Relaxed point defects in Ga3S3As (Cm)

Each is one defect in a periodic cell, named by the atoms that it adds and removes. Nearby atoms may have rearranged, and its site needn't be the most stable one. Unless it was free, the lattice is the bulk crystal's, which may come from another functional.

One S vacancy (As8Ga24S23, charge +2), relaxed in r2SCAN+rVV10:
55
Lattice="-0.0209 -7.5697 -6.5331 -0.0209 7.5697 -6.5331 12.4446 0 0.0008" pbc="T T T"
As 11.795 -0.001 -12.254
S 5.374 0.005 -11.961
Ga 9.409 -0.004 -11.868
Ga 6.267 -1.899 -10.959
Ga 6.275 1.904 -10.957
S 8.581 -1.953 -10.925
Ga 12.391 -1.87 -10.886
S 2.334 -1.801 -10.857
S 2.328 1.787 -10.859
S 8.588 1.946 -10.926
Ga 12.387 1.872 -10.886
Ga 3.267 -2.313 -8.903
Ga 3.265 2.307 -8.91
Ga 9.28 -2.029 -8.733
S 5.473 -1.9 -8.727
S 11.638 -1.871 -8.7
S 5.471 1.9 -8.729
S 11.639 1.87 -8.699
Ga 9.282 2.025 -8.731
S 8.573 -3.788 -7.602
Ga 12.255 -3.79 -7.633
Ga 6.161 0.001 -7.564
As 8.552 -0.003 -7.611
S 8.569 3.783 -7.604
Ga 12.259 3.791 -7.634
As 2.241 -3.895 -7.516
As 2.243 3.884 -7.519
As 5.575 -3.781 -5.711
As 11.805 0.001 -5.706
As 5.574 3.783 -5.712
S 11.61 -3.78 -5.405
S 5.347 0.003 -5.419
S 11.608 3.785 -5.407
Ga 3.226 -3.792 -5.283
Ga 9.42 -0.001 -5.319
Ga 3.226 3.783 -5.284
Ga -0.004 -1.862 -4.355
S 2.342 -1.862 -4.379
Ga 6.242 -1.911 -4.366
S 8.565 -1.942 -4.391
Ga -0.007 1.868 -4.356
S 2.339 1.852 -4.381
Ga 6.242 1.916 -4.366
S 8.566 1.939 -4.39
Ga 9.294 -2.022 -2.207
S 5.439 -1.899 -2.183
S 11.638 -1.875 -2.18
Ga 3.124 -1.715 -2.217
Ga 3.122 1.711 -2.222
S 5.435 1.9 -2.182
S 11.639 1.875 -2.18
Ga 9.293 2.016 -2.204
S 2.336 -0.002 -1.08
Ga 6.175 0.002 -1.099
As 8.57 -0.005 -1.08

One S vacancy (As8Ga24S23, charge -2), loosely relaxed in r2SCAN+rVV10:
55
Lattice="-0.0209 -7.5697 -6.5331 -0.0209 7.5697 -6.5331 12.4446 0 0.0008" pbc="T T T"
As 11.824 -0.029 -12.221
S 5.43 0.022 -12.027
Ga 9.441 0.016 -11.883
Ga 6.15 -1.909 -10.967
S 8.743 2.024 -11.043
Ga -0.03 -1.886 -10.854
S 8.521 -1.894 -10.928
S 2.295 -1.899 -10.814
Ga 0.132 1.797 -10.842
S 2.423 1.813 -10.675
Ga 6.392 1.828 -10.691
S 5.403 -1.595 -8.796
Ga 9.345 1.998 -8.81
Ga 9.14 -1.892 -8.698
S 11.544 -1.914 -8.698
S 11.671 1.867 -8.694
Ga 3.098 -1.784 -8.631
Ga 5.828 0.743 -8.543
Ga 3.43 1.561 -8.329
As 8.268 0.159 -7.658
S 8.544 3.793 -7.74
Ga 12.404 -3.768 -7.62
S 8.499 -3.74 -7.633
S 2.091 -0.108 -7.613
Ga -0.013 3.749 -7.629
As 2.386 3.694 -7.552
As 2.381 -3.85 -7.536
As 11.712 -0.01 -5.696
As 5.532 3.721 -5.678
As 5.608 -3.89 -5.558
S 11.723 -3.836 -5.391
S 5.427 -0.001 -5.421
Ga 9.3 0.071 -5.404
S 11.634 3.768 -5.424
Ga 3.168 3.78 -5.262
Ga 3.243 -3.9 -5.203
Ga 0.032 -1.872 -4.375
Ga 6.186 -1.867 -4.413
S 8.557 -1.896 -4.424
Ga -0.007 1.84 -4.362
Ga 6.17 1.826 -4.355
S 8.528 1.995 -4.367
S 2.37 -1.897 -4.343
S 2.327 1.813 -4.335
Ga 9.344 -1.997 -2.267
S 5.472 -1.937 -2.173
S 11.693 -1.925 -2.186
Ga 3.139 -1.847 -2.161
Ga 3.119 1.707 -2.161
S 11.646 1.916 -2.173
Ga 9.299 2.076 -2.205
S 5.447 1.894 -2.148
S 2.376 -0.071 -1.069
Ga 6.188 -0.025 -1.122
As 8.608 0.011 -1.111

One S vacancy (As8Ga24S23, charge -1, atomic moments summing to 0.6 μB), relaxed in r2SCAN+rVV10:
55
Lattice="-0.0209 -7.5697 -6.5331 -0.0209 7.5697 -6.5331 12.4446 0 0.0008" pbc="T T T"
As 11.804 -0.024 -12.221
S 5.415 0.043 -11.948
Ga 9.42 0.002 -11.861
S 8.667 1.982 -10.976
Ga -0.015 -1.889 -10.873
Ga 6.166 -1.899 -10.928
S 8.526 -1.927 -10.925
S 2.313 -1.898 -10.844
Ga 0.095 1.807 -10.849
S 2.415 1.797 -10.734
Ga 6.323 1.832 -10.585
Ga 9.359 2.006 -8.778
Ga 9.199 -1.94 -8.716
S 11.582 -1.912 -8.708
Ga 3.098 -1.813 -8.664
S 5.416 -1.708 -8.733
S 11.682 1.858 -8.691
Ga 3.336 1.606 -8.484
Ga 5.833 0.579 -8.192
As 8.35 0.112 -7.666
S 8.527 3.785 -7.724
As 2.358 -3.849 -7.552
S 8.524 -3.755 -7.623
Ga 12.383 -3.785 -7.625
S 2.172 -0.098 -7.615
As 2.404 3.719 -7.583
Ga -0.012 3.756 -7.648
As 11.735 -0.01 -5.711
As 5.542 3.768 -5.697
As 5.577 -3.916 -5.497
S 5.431 0.076 -5.539
S 11.694 -3.838 -5.398
Ga 9.334 0.064 -5.397
S 11.644 3.771 -5.444
Ga 3.179 3.765 -5.278
Ga 3.198 -3.869 -5.23
Ga 6.201 -1.825 -4.48
Ga 0.012 -1.876 -4.378
S 2.352 -1.884 -4.355
S 8.551 -1.889 -4.433
Ga 0.001 1.849 -4.377
S 2.338 1.808 -4.35
Ga 6.21 1.885 -4.382
S 8.552 1.988 -4.374
Ga 9.314 -2.002 -2.254
S 11.67 -1.925 -2.194
Ga 3.142 -1.811 -2.182
S 5.473 -1.844 -2.238
Ga 3.118 1.715 -2.176
S 5.449 1.92 -2.179
S 11.653 1.898 -2.189
Ga 9.309 2.056 -2.2
S 2.388 -0.054 -1.061
Ga 6.18 0.028 -1.086
As 8.595 0.01 -1.09

One S vacancy (As8Ga24S23, charge -3, atomic moments summing to 0.6 μB), loosely relaxed in r2SCAN+rVV10:
55
Lattice="-0.0209 -7.5697 -6.5331 -0.0209 7.5697 -6.5331 12.4446 0 0.0008" pbc="T T T"
As 11.778 -0.03 -12.216
S 5.429 0.031 -12.009
Ga 9.396 -0.011 -11.854
S 8.715 1.992 -11.009
Ga 0.004 -1.88 -10.873
S 2.323 -1.912 -10.857
Ga 6.132 -1.877 -10.887
S 8.511 -1.919 -10.895
Ga 0.064 1.847 -10.9
S 2.341 1.82 -10.793
Ga 6.315 1.853 -10.611
S 5.397 -1.456 -8.75
Ga 9.332 1.939 -8.783
Ga 9.205 -1.904 -8.672
S 11.606 -1.925 -8.72
Ga 3.125 -1.746 -8.661
S 11.671 1.883 -8.723
Ga 3.344 1.57 -8.503
Ga 5.768 0.991 -8.349
S 2.033 -0.102 -7.683
S 8.583 3.769 -7.711
Ga -0.005 -3.77 -7.647
As 2.41 -3.828 -7.57
S 8.525 -3.769 -7.634
As 8.275 0.088 -7.634
As 2.354 3.685 -7.586
Ga 12.411 3.765 -7.636
As 11.747 -0.004 -5.693
As 5.619 -3.879 -5.565
As 5.563 3.738 -5.635
S 11.679 -3.792 -5.443
S 5.431 -0.031 -5.352
Ga 9.333 0.034 -5.427
S 11.634 3.769 -5.425
Ga 3.186 3.759 -5.308
Ga 3.251 -3.889 -5.239
Ga 0.059 -1.871 -4.39
S 2.388 -1.894 -4.356
Ga 6.191 -1.892 -4.365
S 8.566 -1.919 -4.409
Ga 0.017 1.848 -4.362
S 8.555 1.953 -4.357
S 2.349 1.806 -4.349
Ga 6.194 1.811 -4.344
Ga 9.349 -2.025 -2.262
Ga 3.136 -1.861 -2.16
S 11.693 -1.913 -2.208
Ga 3.135 1.714 -2.171
S 11.669 1.901 -2.175
Ga 9.313 2.041 -2.195
S 5.467 -1.989 -2.129
S 5.46 1.872 -2.135
S 2.371 -0.067 -1.094
Ga 6.179 -0.055 -1.097
As 8.601 -0.022 -1.101

One As vacancy (As7Ga24S24, charge +3), loosely relaxed in r2SCAN+rVV10:
55
Lattice="-0.0209 -7.5697 -6.5331 -0.0209 7.5697 -6.5331 12.4446 0 0.0008" pbc="T T T"
As 11.787 0.002 -12.21
S 5.36 0.016 -11.968
Ga 9.405 -0.031 -11.856
Ga 6.275 1.924 -10.974
S 8.593 1.955 -10.957
S 8.539 -1.964 -10.927
Ga 6.218 -1.887 -10.928
S 2.334 -1.818 -10.879
S 2.297 1.901 -10.933
Ga 12.375 1.885 -10.862
Ga -0.019 -1.826 -10.826
Ga 3.308 1.296 -9.077
S 5.441 1.904 -8.758
Ga 9.318 1.861 -8.814
Ga 9.286 -2.054 -8.74
S 5.416 -1.895 -8.733
S 11.623 -1.875 -8.659
Ga 3.082 -1.808 -8.664
S 11.672 1.825 -8.653
As 2.281 -3.782 -7.55
S 8.543 -3.789 -7.602
Ga 12.309 -3.786 -7.594
S 2.338 0.037 -7.626
Ga 6.155 -0.022 -7.624
As 8.541 -0.043 -7.598
S 8.91 3.781 -7.595
Ga 11.288 3.781 -7.544
As 5.627 -3.783 -5.78
As 11.809 -0.009 -5.676
As 5.5 3.79 -5.729
S 11.58 -3.788 -5.378
S 5.385 -0.006 -5.433
Ga 3.289 -3.787 -5.332
Ga 9.427 0.03 -5.321
S 11.757 3.783 -5.324
Ga 3.331 3.784 -4.838
S 8.612 -1.958 -4.426
S 2.315 -1.911 -4.398
Ga 6.294 -1.918 -4.441
Ga 6.24 1.9 -4.391
S 8.562 1.964 -4.395
Ga 12.393 -1.891 -4.328
Ga 0.004 1.824 -4.295
S 2.36 1.814 -4.348
Ga 3.327 -1.276 -2.55
Ga 9.337 -1.87 -2.283
S 5.457 -1.895 -2.226
S 5.441 1.902 -2.196
Ga 9.311 2.049 -2.206
S 11.689 -1.832 -2.12
Ga 3.108 1.819 -2.131
S 11.648 1.872 -2.127
S 2.348 -0.023 -1.099
Ga 6.178 0.027 -1.091
As 8.563 0.034 -1.067

One As vacancy (As7Ga24S24, charge -3), loosely relaxed in r2SCAN+rVV10:
55
Lattice="-0.0209 -7.5697 -6.5331 -0.0209 7.5697 -6.5331 12.4446 0 0.0008" pbc="T T T"
As 11.749 -0.018 -12.185
S 5.377 -0.064 -12.008
Ga 9.376 0.009 -11.79
S 8.542 -1.954 -10.851
S 2.327 -1.866 -10.854
Ga 6.185 -1.872 -10.893
S 2.269 1.838 -10.879
Ga 0.004 1.862 -10.864
S 8.611 1.925 -10.887
Ga -0.004 -1.859 -10.846
S 5.372 1.952 -8.898
Ga 3.097 1.748 -8.752
Ga 9.328 2.007 -8.758
Ga 9.271 -2.001 -8.666
S 11.637 -1.928 -8.661
Ga 3.117 -1.787 -8.67
S 5.455 -1.833 -8.663
S 11.674 1.888 -8.671
Ga 6.095 0.19 -7.669
Ga 0.015 -3.793 -7.558
S 8.531 -3.789 -7.573
S 2.329 -0.009 -7.612
As 8.529 0.039 -7.569
As 2.349 3.784 -7.594
S 8.623 3.778 -7.608
Ga 12.4 3.785 -7.601
As 2.432 -3.792 -7.497
As 11.766 0.013 -5.653
As 5.577 3.792 -5.65
S 5.398 0.093 -5.482
S 11.616 -3.786 -5.394
S 11.647 3.786 -5.38
Ga 9.392 -0.021 -5.259
Ga 3.201 3.783 -5.308
Ga 3.606 -3.799 -5.201
Ga 6.043 -5.173 -4.88
Ga 6.017 -2.368 -4.887
S 8.615 -1.938 -4.362
Ga 6.214 1.891 -4.359
Ga 0.025 -1.861 -4.329
S 2.292 -1.864 -4.35
Ga 0.015 1.86 -4.318
S 2.346 1.857 -4.329
S 8.569 1.945 -4.32
S 5.401 -1.928 -2.375
Ga 9.329 -2.02 -2.234
Ga 3.125 -1.752 -2.223
S 11.674 -1.901 -2.143
Ga 3.136 1.783 -2.148
S 5.474 1.844 -2.134
S 11.66 1.909 -2.132
Ga 9.29 1.991 -2.131
Ga 6.116 -0.173 -1.127
S 2.352 0.002 -1.086
As 8.55 -0.051 -1.033

One As vacancy (As7Ga24S24, charge +1), relaxed in r2SCAN+rVV10:
55
Lattice="-0.0209 -7.5697 -6.5331 -0.0209 7.5697 -6.5331 12.4446 0 0.0008" pbc="T T T"
As 11.861 0.009 -12.257
S 5.343 -0.074 -11.999
Ga 9.478 -0.054 -11.925
S 8.558 1.927 -10.978
S 2.512 2.096 -10.962
Ga 6.248 -2.026 -10.887
S 8.579 -1.951 -10.916
Ga 0.008 -1.877 -10.903
S 2.345 -1.821 -10.916
Ga 0.13 1.913 -10.945
Ga 6.461 1.298 -10.664
Ga 3.095 -1.697 -8.756
Ga 3.085 1.85 -8.768
S 11.693 1.866 -8.763
S 5.485 1.958 -8.766
Ga 9.341 -2.063 -8.722
S 5.438 -1.868 -8.704
S 11.681 -1.889 -8.709
Ga 9.368 1.992 -8.731
S 2.338 0.082 -7.677
Ga 0.034 -3.752 -7.591
S 8.531 -3.81 -7.63
Ga 6.175 0.017 -7.607
As 8.574 -0.028 -7.63
S 8.542 3.717 -7.638
As 2.296 3.817 -7.569
Ga 12.326 3.776 -7.638
As 2.487 -3.672 -7.505
As 11.682 -0.013 -5.663
As 5.541 3.734 -5.713
S 5.308 0.04 -5.477
S 11.642 -3.787 -5.43
S 11.613 3.785 -5.419
Ga 9.293 -0.108 -5.285
Ga 3.168 3.774 -5.282
Ga 3.494 -3.403 -5.222
Ga 5.79 -2.075 -4.51
S 8.258 -2.045 -4.454
S 8.558 1.89 -4.374
Ga 12.413 -1.861 -4.35
S 2.285 -1.657 -4.276
S 2.325 1.875 -4.283
Ga 6.238 1.893 -4.343
Ga 12.425 1.863 -4.344
Ga 9.184 -2.108 -2.313
S 5.343 -1.9 -2.204
S 11.546 -1.936 -2.211
Ga 9.356 2.011 -2.195
Ga 3.015 -1.68 -2.086
Ga 3.127 1.828 -2.113
S 5.473 1.923 -2.144
S 11.705 1.921 -2.147
Ga 6.199 -0.024 -1.186
As 8.598 -0.053 -1.129
S 2.414 0.102 -0.927

One As vacancy (As7Ga24S24, charge -1), relaxed in r2SCAN+rVV10:
55
Lattice="-0.0209 -7.5697 -6.5331 -0.0209 7.5697 -6.5331 12.4446 0 0.0008" pbc="T T T"
As 11.727 0.021 -12.166
S 5.331 -0.186 -12.027
Ga 9.327 0.067 -11.823
Ga 5.771 1.945 -11.155
S 8.295 1.961 -10.973
Ga -0.01 -1.858 -10.852
Ga 6.263 -1.947 -10.858
S 8.587 -1.931 -10.874
Ga 0.079 1.886 -10.874
S 2.395 1.907 -10.882
S 2.326 -1.859 -10.848
S 5.371 1.92 -8.807
Ga 9.211 2.063 -8.842
Ga 9.341 -2.014 -8.68
S 5.465 -1.859 -8.663
Ga 3.124 -1.769 -8.681
Ga 3.049 1.757 -8.699
S 11.579 1.921 -8.741
S 11.706 -1.934 -8.648
Ga 6.159 0.102 -7.664
S 8.546 -3.781 -7.601
S 2.315 -0.02 -7.592
As 8.571 0.045 -7.624
As 2.29 3.781 -7.562
S 8.566 3.806 -7.641
Ga 12.319 3.793 -7.615
Ga 0.109 -3.795 -7.522
As 2.584 -3.8 -7.463
As 5.579 3.79 -5.664
As 11.769 -0.021 -5.641
S 5.355 0.196 -5.492
S 11.657 -3.783 -5.398
S 11.624 3.79 -5.38
Ga 3.921 -3.826 -5.265
Ga 9.37 -0.058 -5.294
Ga 3.193 3.786 -5.291
Ga 5.803 -1.969 -4.652
S 2.452 -1.962 -4.362
Ga 0.129 -1.891 -4.352
S 8.353 -1.944 -4.436
S 2.354 1.849 -4.334
Ga 0.018 1.864 -4.331
S 8.622 1.941 -4.348
Ga 6.295 1.952 -4.334
Ga 9.265 -2.033 -2.317
S 5.406 -1.928 -2.274
S 11.63 -1.903 -2.212
Ga 3.092 -1.773 -2.173
Ga 3.146 1.753 -2.17
Ga 9.363 2.025 -2.152
S 5.488 1.857 -2.139
S 11.729 1.926 -2.129
Ga 6.182 -0.106 -1.144
S 2.332 0.004 -1.084
As 8.594 -0.032 -1.089

One As vacancy (As7Ga24S24, charge +2, atomic moments summing to 0.5 μB), relaxed in r2SCAN+rVV10:
55
Lattice="-0.0209 -7.5697 -6.5331 -0.0209 7.5697 -6.5331 12.4446 0 0.0008" pbc="T T T"
As 11.778 0.029 -12.232
S 5.365 0.03 -11.98
Ga 9.396 -0.003 -11.876
Ga 6.23 1.95 -10.983
S 8.562 1.975 -10.967
Ga 6.22 -1.868 -10.938
S 8.546 -1.948 -10.95
Ga -0.012 -1.803 -10.854
S 2.341 -1.8 -10.883
S 2.299 1.941 -10.916
Ga 12.385 1.916 -10.892
Ga 3.274 1.365 -9.029
Ga 9.297 -2.037 -8.765
Ga 9.316 1.88 -8.833
S 5.432 -1.888 -8.742
S 11.633 -1.868 -8.687
Ga 3.094 -1.82 -8.673
S 11.67 1.844 -8.684
S 5.436 1.908 -8.748
As 2.315 -3.824 -7.584
S 8.542 -3.773 -7.638
Ga 12.351 -3.776 -7.624
S 2.341 0.018 -7.621
Ga 6.155 -0.018 -7.62
As 8.548 -0.029 -7.615
S 8.926 3.795 -7.604
Ga 11.302 3.803 -7.569
As 5.591 -3.737 -5.756
As 11.808 -0.015 -5.688
As 5.524 3.8 -5.732
S 11.597 -3.756 -5.413
S 5.374 0.012 -5.443
S 11.795 3.794 -5.355
Ga 3.238 -3.702 -5.322
Ga 9.431 0.019 -5.329
Ga 3.324 3.802 -4.895
Ga 0.044 -1.885 -4.351
Ga 6.236 -1.89 -4.377
S 8.58 -1.947 -4.436
S 2.362 1.83 -4.368
Ga 6.241 1.901 -4.394
S 8.571 1.968 -4.419
S 2.363 -1.854 -4.284
Ga 0.014 1.821 -4.32
Ga 9.331 -1.851 -2.305
S 5.511 -1.919 -2.18
S 11.68 -1.821 -2.157
Ga 3.128 1.696 -2.156
S 5.451 1.902 -2.205
S 11.654 1.888 -2.154
Ga 9.32 2.059 -2.23
Ga 3.123 -1.894 -2.06
Ga 6.16 0.005 -1.124
As 8.557 0.056 -1.086
S 2.371 -0.045 -1.033

One As vacancy (As7Ga24S24, charge -2, atomic moments summing to 0.6 μB), relaxed in r2SCAN+rVV10:
55
Lattice="-0.0209 -7.5697 -6.5331 -0.0209 7.5697 -6.5331 12.4446 0 0.0008" pbc="T T T"
As 11.739 0.002 -12.175
S 5.347 -0.122 -12.012
Ga 9.354 0.051 -11.802
Ga -0.004 -1.862 -10.853
S 2.329 -1.859 -10.857
Ga 6.22 -1.902 -10.866
S 8.559 -1.935 -10.869
Ga 0.038 1.872 -10.866
S 2.328 1.856 -10.879
S 8.453 1.955 -10.928
S 5.369 1.937 -8.837
Ga 9.274 2.037 -8.802
Ga 9.296 -2.005 -8.682
S 11.661 -1.93 -8.662
Ga 3.12 -1.774 -8.682
S 5.457 -1.844 -8.652
Ga 3.073 1.754 -8.717
S 11.632 1.903 -8.702
Ga 6.138 0.146 -7.659
Ga 0.051 -3.794 -7.554
S 8.539 -3.785 -7.59
S 2.316 -0.015 -7.605
As 8.561 0.043 -7.589
As 2.326 3.786 -7.578
S 8.601 3.788 -7.616
Ga 12.367 3.791 -7.611
As 2.491 -3.802 -7.508
As 11.781 -0.005 -5.649
As 5.579 3.797 -5.649
S 5.379 0.15 -5.483
S 11.646 -3.783 -5.398
S 11.638 3.787 -5.386
Ga 3.69 -3.836 -5.258
Ga 9.398 -0.039 -5.27
Ga 3.198 3.784 -5.299
Ga 5.913 -2.162 -4.772
Ga 5.881 -5.416 -4.728
S 2.382 -1.922 -4.356
S 8.505 -1.943 -4.4
Ga 0.083 -1.875 -4.335
S 2.353 1.845 -4.345
Ga 0.021 1.865 -4.328
Ga 6.251 1.925 -4.34
S 8.592 1.943 -4.336
Ga 9.296 -2.03 -2.272
S 5.419 -1.922 -2.315
S 11.653 -1.899 -2.174
Ga 3.13 -1.764 -2.194
Ga 3.142 1.758 -2.174
S 5.477 1.857 -2.126
S 11.692 1.913 -2.136
Ga 9.326 2.008 -2.147
Ga 6.158 -0.132 -1.128
S 2.338 -0.001 -1.096
As 8.58 -0.039 -1.057

One Ga vacancy (As8Ga23S24, charge -3), relaxed in r2SCAN+rVV10:
55
Lattice="-0.0209 -7.5697 -6.5331 -0.0209 7.5697 -6.5331 12.4446 0 0.0008" pbc="T T T"
As 11.796 -0.05 -12.249
S 5.401 0 -11.959
Ga 9.427 -0.024 -11.889
S 8.558 -1.953 -10.906
Ga 12.393 -1.954 -10.896
S 2.322 -1.859 -10.876
Ga 6.227 -1.926 -10.902
S 2.308 1.827 -10.879
Ga 6.223 1.924 -10.882
S 8.541 1.894 -10.944
Ga 12.367 1.82 -10.848
Ga 9.453 2.049 -8.785
Ga 9.336 -1.998 -8.718
S 5.439 -1.885 -8.717
S 11.661 -1.865 -8.658
Ga 3.084 -1.752 -8.728
S 5.396 1.887 -8.721
S 11.669 1.951 -8.748
Ga 2.99 1.894 -8.646
S 8.464 3.782 -7.793
S 8.552 -3.786 -7.657
As 2.348 -3.787 -7.592
Ga 12.371 -3.786 -7.618
S 2.39 -0.001 -7.587
Ga 6.164 0.021 -7.642
As 8.566 0.043 -7.643
As 1.979 3.783 -7.555
As 5.514 -3.783 -5.664
As 11.817 0.045 -5.714
As 5.549 3.784 -5.695
S 11.649 -3.784 -5.444
S 5.422 0.004 -5.424
Ga 9.448 0.021 -5.358
Ga 3.131 3.778 -5.427
S 11.652 3.784 -5.374
Ga 3.125 -3.787 -5.261
S 8.564 -1.901 -4.414
Ga 6.249 1.929 -4.368
S 8.581 1.946 -4.371
Ga 12.413 1.952 -4.363
Ga 6.246 -1.92 -4.35
S 2.329 -1.835 -4.341
Ga 12.388 -1.82 -4.311
S 2.341 1.845 -4.343
Ga 9.471 -2.053 -2.253
S 11.688 -1.972 -2.213
S 5.423 -1.887 -2.188
Ga 3.102 1.75 -2.196
S 5.457 1.885 -2.183
Ga 9.36 1.996 -2.182
Ga 3.016 -1.895 -2.109
S 11.685 1.86 -2.124
S 2.416 -0.003 -1.051
Ga 6.187 -0.02 -1.109
As 8.59 -0.048 -1.109

One Ga vacancy (As8Ga23S24, charge -2, atomic moments summing to 0.6 μB), loosely relaxed in r2SCAN+rVV10:
55
Lattice="-0.0209 -7.5697 -6.5331 -0.0209 7.5697 -6.5331 12.4446 0 0.0008" pbc="T T T"
As 11.768 -0.026 -12.295
S 5.397 -0.002 -11.954
Ga 9.4 -0.017 -11.884
Ga -0.023 -1.925 -10.964
S 8.558 -1.961 -10.912
Ga 6.226 -1.918 -10.896
S 2.269 1.839 -10.866
Ga 12.319 1.826 -10.865
Ga 6.215 1.922 -10.871
S 8.533 1.896 -10.916
S 2.349 -1.826 -10.848
S 11.639 -1.9 -8.753
Ga 9.457 2.046 -8.758
Ga 9.304 -2.007 -8.719
S 5.439 -1.886 -8.705
Ga 3.093 -1.769 -8.69
Ga 2.943 1.8 -8.668
S 5.338 1.895 -8.711
S 11.684 1.956 -8.749
S 8.478 3.777 -7.754
As 2.326 -3.786 -7.567
S 8.545 -3.792 -7.639
Ga 12.349 -3.785 -7.642
Ga 6.155 0.032 -7.637
As 8.558 0.04 -7.637
S 2.363 -0.027 -7.542
As 2.147 3.791 -7.468
As 11.788 0.023 -5.756
As 5.516 -3.785 -5.658
As 5.549 3.785 -5.693
S 11.948 3.785 -5.625
S 11.618 -3.782 -5.469
S 5.421 0.004 -5.418
Ga 9.422 0.01 -5.348
Ga 3.169 3.786 -5.267
Ga 3.134 -3.786 -5.245
S 8.559 -1.907 -4.384
Ga 0.001 1.928 -4.431
Ga 6.248 1.921 -4.361
S 8.58 1.953 -4.376
Ga 6.241 -1.923 -4.338
S 2.303 -1.837 -4.336
Ga 12.353 -1.826 -4.329
S 2.373 1.824 -4.319
Ga 9.486 -2.067 -2.225
S 11.717 -1.977 -2.213
S 5.371 -1.899 -2.176
Ga 3.118 1.772 -2.161
S 5.464 1.887 -2.171
S 11.67 1.895 -2.218
Ga 9.335 1.997 -2.184
Ga 2.98 -1.794 -2.136
As 8.585 -0.056 -1.109
Ga 6.18 -0.032 -1.105
S 2.388 0.03 -1.013

One interstitial S atom (As8Ga24S25, charge -2), loosely relaxed in r2SCAN+rVV10:
57
Lattice="-0.0209 -7.5697 -6.5331 -0.0209 7.5697 -6.5331 12.4446 0 0.0008" pbc="T T T"
As 11.747 -0.057 -12.285
Ga 9.355 0.002 -11.899
S 5.729 0.029 -11.611
Ga 12.396 -1.953 -10.952
S 8.671 -1.983 -10.882
S 2.302 -1.76 -10.899
Ga -0.004 1.8 -10.931
S 2.332 1.776 -10.905
S 8.678 1.999 -10.888
Ga 6.327 -1.959 -10.748
Ga 6.333 2.007 -10.744
Ga 9.386 -1.999 -8.71
S 11.703 -1.855 -8.712
Ga 3.056 -1.771 -8.722
Ga 3.081 1.847 -8.721
S 11.718 1.842 -8.709
Ga 9.403 2.023 -8.72
S 5.407 -1.93 -8.611
S 5.432 1.984 -8.598
As 2.323 -3.877 -7.68
Ga 6.156 0.021 -7.681
As 2.32 3.945 -7.7
Ga 12.364 -3.796 -7.65
S 8.465 -3.701 -7.628
S 2.367 0.042 -7.623
As 8.574 0.017 -7.626
S 8.53 3.747 -7.637
Ga 12.367 3.765 -7.583
As 5.582 -3.919 -5.773
As 5.602 3.96 -5.772
As 11.763 -0.049 -5.731
S 11.625 -3.853 -5.453
S 5.4 0.014 -5.519
Ga 3.196 -3.895 -5.398
S 11.703 3.648 -5.392
Ga 3.216 3.953 -5.423
Ga 9.407 0.02 -5.314
Ga 6.218 -1.95 -4.553
S 2.337 -1.976 -4.534
S 2.495 1.999 -4.527
Ga 6.198 1.985 -4.535
Ga 0.011 -1.923 -4.412
S 8.552 -1.942 -4.438
S 8.535 1.968 -4.435
Ga 0.241 1.521 -4.179
S 5.401 -1.941 -2.458
S 1.267 0.146 -2.361
S 5.475 1.953 -2.398
S 11.511 -2.043 -2.262
Ga 2.974 -1.515 -2.279
Ga 9.188 -2.012 -2.218
Ga 3.063 1.61 -2.223
Ga 9.108 2.049 -2.2
S 11.408 2.063 -2.239
Ga 5.869 -0.024 -1.176
As 8.366 -0.005 -1.077
S 3.631 -0.017 -0.577

One interstitial S atom (As8Ga24S25, charge -1, atomic moments summing to 0.7 μB), loosely relaxed in r2SCAN+rVV10:
57
Lattice="-0.0209 -7.5697 -6.5331 -0.0209 7.5697 -6.5331 12.4446 0 0.0008" pbc="T T T"
As 11.723 0.003 -12.269
Ga 9.329 0.006 -11.898
S 5.682 0.019 -11.672
S 8.628 -1.978 -10.897
Ga -0.021 -1.856 -10.925
S 2.312 -1.783 -10.881
S 2.32 1.775 -10.888
Ga -0.014 1.862 -10.928
S 8.636 1.991 -10.894
Ga 6.293 -1.975 -10.774
Ga 6.3 2.009 -10.772
Ga 9.352 -2.026 -8.726
S 11.676 -1.879 -8.718
Ga 3.069 -1.795 -8.701
Ga 3.069 1.788 -8.706
S 11.689 1.87 -8.717
Ga 9.365 2.016 -8.725
S 5.418 -1.942 -8.627
S 5.415 1.96 -8.625
As 2.318 -3.881 -7.658
Ga 12.361 -3.808 -7.654
Ga 6.157 0.011 -7.687
Ga 12.362 3.805 -7.658
As 2.317 3.866 -7.659
S 8.528 -3.772 -7.639
S 2.355 -0.003 -7.601
As 8.571 -0.005 -7.633
S 8.537 3.758 -7.636
As 5.575 -3.902 -5.785
As 5.573 3.926 -5.781
As 11.784 -0.002 -5.715
S 11.625 -3.793 -5.454
S 5.397 0.014 -5.522
S 11.622 3.799 -5.457
Ga 3.198 -3.908 -5.381
Ga 3.195 3.908 -5.383
Ga 9.412 0.002 -5.329
Ga 6.221 -1.942 -4.554
S 2.377 -1.975 -4.502
S 2.37 1.973 -4.504
Ga 6.222 1.969 -4.547
S 8.555 -1.953 -4.446
Ga 0.065 -1.867 -4.403
Ga 0.057 1.874 -4.413
S 8.557 1.956 -4.442
S 5.432 -1.94 -2.425
S 5.419 1.924 -2.416
S 11.539 -1.967 -2.265
Ga 3.074 -1.678 -2.25
Ga 3.065 1.664 -2.256
S 11.547 1.961 -2.268
Ga 9.201 -2.013 -2.229
Ga 9.208 2.003 -2.228
S 1.485 -0.004 -2.067
Ga 5.879 -0.008 -1.176
As 8.387 -0.004 -1.096
S 3.63 -0.029 -0.443
